Relaxed structures: P-3m1 BaMg2P2(10-11) on P-3m1 BaMg2Bi2(0001)

4 cells of BaMg2P2(10-11) on 7 of BaMg2Bi2(0001), with [1-210] along [1-100]; the film is strained by +0.5% and −3.2% in the plane and +0.7% along its normal. The learned potential PET-MAD placed the film on the substrate, for up to three pairs of terminations. DFT then relaxed up to 6 Å on each side of the interface, with the rest of the substrate held and the rest of the film rigid, and the same atoms of each slab alone.

The interface (49 Ba, 42 Bi, 98 Mg and 56 P atoms), relaxed in r2SCAN+rVV10:
245
Lattice="0 8.4186 0 -17.0117 -4.2093 0 0 0 60.48" pbc="T T F"
Mg -14.585 -2.804 7.091
Mg -12.155 1.406 7.091
Mg -7.294 1.406 7.091
Mg -2.434 1.406 7.091
Mg -9.724 5.615 7.091
Mg -4.864 5.615 7.091
Mg -0.003 5.615 7.091
Bi -12.152 -1.402 7.644
Bi -7.291 -1.402 7.644
Bi -14.582 2.807 7.644
Bi -9.722 2.807 7.644
Bi -4.861 2.807 7.644
Bi -0.001 2.807 7.644
Bi -2.431 7.017 7.644
Ba -17.009 -4.205 9.944
Ba -14.579 0.004 9.944
Ba -9.718 0.004 9.944
Ba -4.858 0.004 9.944
Ba -12.149 4.213 9.944
Ba -7.288 4.213 9.944
Ba -2.428 4.213 9.944
Bi -14.582 -2.806 12.147
Bi -12.151 1.403 12.147
Bi -7.291 1.403 12.147
Bi -2.43 1.403 12.147
Bi -9.721 5.612 12.147
Bi -4.861 5.612 12.147
Bi 0 5.612 12.147
Mg -12.151 -1.403 13.079
Mg -7.291 -1.403 13.079
Mg -14.582 2.806 13.079
Mg -9.721 2.806 13.079
Mg -4.861 2.806 13.079
Mg 0 2.806 13.079
Mg -2.43 7.016 13.079
Mg -14.582 -2.806 15.094
Mg -12.151 1.403 15.094
Mg -7.291 1.403 15.094
Mg -2.43 1.403 15.094
Mg -9.721 5.612 15.094
Mg -4.861 5.612 15.094
Mg 0 5.612 15.094
Bi -12.151 -1.403 16.025
Bi -7.291 -1.403 16.025
Bi -14.582 2.806 16.025
Bi -9.721 2.806 16.025
Bi -4.861 2.806 16.025
Bi 0 2.806 16.025
Bi -2.43 7.016 16.025
Ba -14.582 0 18.21
Ba -9.721 0 18.21
Ba -4.861 0 18.21
Ba 0 0 18.21
Ba -12.151 4.209 18.21
Ba -7.291 4.209 18.21
Ba -2.43 4.209 18.21
Bi -14.582 -2.806 20.395
Bi -12.151 1.403 20.395
Bi -7.291 1.403 20.395
Bi -2.43 1.403 20.395
Bi -9.721 5.612 20.395
Bi -4.861 5.612 20.395
Bi 0 5.612 20.395
Mg -12.151 -1.403 21.327
Mg -7.291 -1.403 21.327
Mg -14.582 2.806 21.327
Mg -9.721 2.806 21.327
Mg -4.861 2.806 21.327
Mg 0 2.806 21.327
Mg -2.43 7.016 21.327
Mg -14.582 -2.806 23.342
Mg -12.151 1.403 23.342
Mg -7.291 1.403 23.342
Mg -2.43 1.403 23.342
Mg -9.721 5.612 23.342
Mg -4.861 5.612 23.342
Mg 0 5.612 23.342
Bi -12.151 -1.403 24.274
Bi -7.291 -1.403 24.274
Bi -14.582 2.806 24.274
Bi -9.721 2.806 24.274
Bi -4.861 2.806 24.274
Bi 0 2.806 24.274
Bi -2.43 7.016 24.274
Ba -9.776 0.093 26.259
Ba -4.91 -0.098 26.446
Ba -14.487 -0.051 26.501
Ba -2.365 4.105 26.452
Ba -7.198 4.261 26.519
Ba -0.055 8.351 26.517
Ba -12.231 4.324 26.553
Bi -14.828 -2.794 28.731
Bi -16.774 1.229 28.66
Bi -7.524 1.42 28.691
Bi -9.334 6.06 28.669
Bi -2.751 1.183 28.788
Bi -4.548 5.387 28.791
Bi -12.116 1.658 28.873
Mg -0.384 2.595 29.491
Mg -2.052 6.785 29.596
Mg -9.993 3.545 29.677
Mg -5.239 2.638 29.842
Mg -6.514 -1.329 29.861
Mg -9.887 0.181 29.868
Mg -14.542 2.99 29.877
Ba -12.489 -1.924 31.37
Mg -16.797 -3.935 31.456
Mg -16.688 0.408 31.505
Mg -8.154 2.107 31.547
Mg -8.664 -2.114 31.678
P -0.936 2.428 32.157
P -9.612 4.106 32.242
Ba -3.453 4.476 32.245
P -1.111 6.63 32.214
Ba -3.494 0.256 32.274
P -9.61 0.106 32.355
P -6.131 6.532 32.442
Ba -12.053 2.155 32.476
P -5.854 2.321 32.541
P -14.478 4.247 32.498
P -14.474 0.19 32.693
Mg -15.685 -1.906 33.405
Mg -7.204 4.351 33.378
Mg -7.223 0.13 33.461
Mg -15.713 2.289 33.505
Mg -1.48 2.317 34.752
Mg -10.069 4.362 34.792
Mg -1.546 6.537 34.8
Mg -10.083 0.122 34.866
P -2.783 4.405 35.549
P -11.284 -1.968 35.615
P -2.79 0.221 35.562
P -11.29 2.258 35.635
Ba -13.706 4.399 35.745
Ba -5.231 6.497 35.738
Ba -13.721 0.131 35.785
Ba -5.207 2.298 35.783
P -7.681 4.385 35.943
P -16.193 -1.948 35.981
P -7.677 0.185 35.993
P -16.219 2.285 36.01
Mg -8.957 -1.931 36.781
Mg -0.451 0.174 36.781
Mg -8.957 2.279 36.781
Mg -0.451 4.383 36.781
Mg -11.731 -1.922 38.184
Mg -3.225 0.183 38.184
Mg -11.731 2.287 38.184
Mg -3.225 4.392 38.184
P -12.985 0.178 38.994
P -4.479 2.283 38.994
P -12.985 4.388 38.994
P -4.479 6.492 38.994
Ba -15.438 -1.93 39.178
Ba -6.933 0.174 39.178
Ba -15.438 2.279 39.178
Ba -6.933 4.383 39.178
P -9.386 -1.929 39.367
P -0.88 0.176 39.367
P -9.386 2.281 39.367
P -0.88 4.385 39.367
Mg -10.642 0.174 40.179
Mg -2.136 2.279 40.179
Mg -10.642 4.383 40.179
Mg -2.136 6.488 40.179
Mg -13.416 0.183 41.581
Mg -4.911 2.287 41.581
Mg -13.416 4.392 41.581
Mg -4.911 6.497 41.581
P -14.671 -1.926 42.392
P -6.165 0.178 42.392
P -14.671 2.283 42.392
P -6.165 4.388 42.392
Ba -8.618 -1.93 42.575
Ba -0.112 0.174 42.575
Ba -8.618 2.279 42.575
Ba -0.112 4.383 42.575
P -11.072 0.176 42.764
P -2.566 2.281 42.764
P -11.072 4.385 42.764
P -2.566 6.49 42.764
Mg -12.328 -1.931 43.576
Mg -3.822 0.174 43.576
Mg -12.328 2.279 43.576
Mg -3.822 4.383 43.576
Mg -15.102 -1.922 44.979
Mg -6.596 0.183 44.979
Mg -15.102 2.287 44.979
Mg -6.596 4.392 44.979
P -16.356 -4.031 45.789
P -7.85 -1.926 45.789
P -16.356 0.178 45.789
P -7.85 2.283 45.789
Ba -10.303 0.174 45.973
Ba -1.797 2.279 45.973
Ba -10.303 4.384 45.973
Ba -1.797 6.488 45.973
P -12.757 -1.929 46.162
P -4.251 0.176 46.162
P -12.757 2.281 46.162
P -4.251 4.385 46.162
Mg -14.013 0.174 46.974
Mg -5.507 2.279 46.974
Mg -14.013 4.383 46.974
Mg -5.507 6.488 46.974
Mg -16.787 -4.027 48.377
Mg -8.281 -1.922 48.377
Mg -16.787 0.183 48.377
Mg -8.281 2.287 48.377
P -9.544 0.181 49.139
P -1.038 2.286 49.139
P -9.544 4.391 49.139
P -1.038 6.495 49.139
Ba -12.01 -1.927 49.351
Ba -3.505 0.177 49.351
Ba -12.01 2.282 49.351
Ba -3.505 4.387 49.351
P -14.459 0.18 49.602
P -5.954 2.285 49.602
P -14.459 4.389 49.602
P -5.954 6.494 49.602
Mg -15.733 -1.925 50.383
Mg -7.227 0.18 50.383
Mg -15.733 2.284 50.383
Mg -7.227 4.389 50.383
Mg -10.08 0.182 51.665
Mg -1.574 2.287 51.665
Mg -10.08 4.392 51.665
Mg -1.574 6.496 51.665
P -11.279 -1.923 52.519
P -2.773 0.181 52.519
P -11.279 2.286 52.519
P -2.773 4.391 52.519
Ba -13.678 0.18 52.855
Ba -5.172 2.285 52.855
Ba -13.678 4.389 52.855
Ba -5.172 6.494 52.855
P -16.179 -1.924 52.964
P -7.673 0.181 52.964
P -16.179 2.285 52.964
P -7.673 4.39 52.964
Mg -8.934 -1.923 53.42
Mg -0.428 0.181 53.42
Mg -8.934 2.286 53.42
Mg -0.428 4.391 53.42

The strained slab of P-3m1 BaMg2P2(10-11) alone (28 Ba, 56 Mg and 56 P atoms), relaxed in r2SCAN+rVV10:
140
Lattice="0 8.4186 0 -17.0117 -4.2093 0 0 0 35.84" pbc="T T F"
Mg -16.799 -4.029 7.08
Mg -8.293 -1.924 7.08
Mg -16.799 0.18 7.08
Mg -8.294 2.285 7.08
P -9.55 0.18 7.536
P -1.045 2.283 7.536
P -9.55 4.388 7.536
P -1.044 6.493 7.537
Ba -12.048 -1.928 7.635
Ba -3.543 0.176 7.633
Ba -12.047 2.281 7.635
Ba -3.54 4.386 7.64
P -14.447 0.178 7.977
P -5.942 2.282 7.977
P -14.447 4.387 7.977
P -5.941 6.491 7.979
Mg -15.647 -1.926 8.832
Mg -7.141 0.177 8.831
Mg -15.647 2.284 8.831
Mg -7.142 4.388 8.83
Mg -9.995 0.176 10.115
Mg -1.489 2.279 10.115
Mg -9.995 4.385 10.116
Mg -1.489 6.489 10.115
P -11.267 -1.928 10.898
P -2.762 0.175 10.899
P -11.267 2.281 10.899
P -2.762 4.385 10.898
Ba -13.714 0.176 11.146
Ba -5.209 2.28 11.146
Ba -13.714 4.385 11.146
Ba -5.208 6.489 11.146
P -16.182 -1.93 11.359
P -7.676 0.175 11.36
P -16.182 2.28 11.359
P -7.676 4.385 11.359
Mg -8.939 -1.931 12.121
Mg -0.433 0.174 12.121
Mg -8.939 2.278 12.121
Mg -0.433 4.383 12.121
Mg -11.713 -1.922 13.524
Mg -3.207 0.182 13.524
Mg -11.713 2.287 13.524
Mg -3.207 4.391 13.524
P -12.967 0.178 14.335
P -4.461 2.282 14.335
P -12.967 4.387 14.335
P -4.461 6.492 14.335
Ba -15.42 -1.931 14.518
Ba -6.914 0.174 14.518
Ba -15.42 2.279 14.518
Ba -6.914 4.383 14.518
P -9.368 -1.929 14.707
P -0.862 0.176 14.707
P -9.368 2.28 14.707
P -0.862 4.385 14.707
Mg -10.624 0.174 15.519
Mg -2.118 2.278 15.519
Mg -10.624 4.383 15.519
Mg -2.118 6.488 15.519
Mg -13.398 0.182 16.922
Mg -4.892 2.287 16.922
Mg -13.398 4.391 16.922
Mg -4.892 6.496 16.922
P -14.652 -1.927 17.732
P -6.147 0.178 17.732
P -14.652 2.282 17.732
P -6.147 4.387 17.732
Ba -8.6 -1.931 17.916
Ba -0.094 0.174 17.916
Ba -8.6 2.279 17.916
Ba -0.094 4.383 17.916
P -11.053 0.176 18.105
P -2.548 2.28 18.105
P -11.053 4.385 18.105
P -2.548 6.489 18.105
Mg -12.309 -1.931 18.916
Mg -3.804 0.174 18.916
Mg -12.309 2.278 18.916
Mg -3.804 4.383 18.916
Mg -15.084 -1.922 20.319
Mg -6.578 0.182 20.319
Mg -15.084 2.287 20.319
Mg -6.578 4.392 20.319
P -16.338 -4.032 21.13
P -7.832 -1.927 21.13
P -16.338 0.178 21.13
P -7.832 2.282 21.13
Ba -10.285 0.174 21.313
Ba -1.779 2.279 21.313
Ba -10.285 4.383 21.313
Ba -1.779 6.488 21.313
P -12.739 -1.929 21.502
P -4.233 0.176 21.502
P -12.739 2.28 21.502
P -4.233 4.385 21.502
Mg -13.995 0.174 22.314
Mg -5.489 2.278 22.314
Mg -13.995 4.383 22.314
Mg -5.489 6.488 22.314
Mg -16.769 -4.027 23.717
Mg -8.263 -1.922 23.717
Mg -16.769 0.182 23.717
Mg -8.263 2.287 23.717
P -9.526 0.181 24.479
P -1.02 2.285 24.479
P -9.526 4.39 24.479
P -1.02 6.495 24.479
Ba -11.992 -1.928 24.691
Ba -3.486 0.177 24.691
Ba -11.992 2.282 24.691
Ba -3.486 4.386 24.691
P -14.441 0.18 24.942
P -5.935 2.284 24.942
P -14.441 4.389 24.942
P -5.935 6.494 24.942
Mg -15.714 -1.925 25.723
Mg -7.209 0.179 25.723
Mg -15.714 2.284 25.723
Mg -7.209 4.388 25.723
Mg -10.062 0.182 27.005
Mg -1.556 2.287 27.005
Mg -10.062 4.391 27.005
Mg -1.556 6.496 27.005
P -11.261 -1.924 27.859
P -2.755 0.181 27.859
P -11.261 2.285 27.859
P -2.755 4.39 27.859
Ba -13.66 0.18 28.195
Ba -5.154 2.284 28.195
Ba -13.66 4.389 28.195
Ba -5.154 6.494 28.195
P -16.161 -1.924 28.305
P -7.655 0.18 28.305
P -16.161 2.285 28.305
P -7.655 4.39 28.305
Mg -8.916 -1.924 28.76
Mg -0.41 0.181 28.76
Mg -8.916 2.286 28.76
Mg -0.41 4.39 28.76
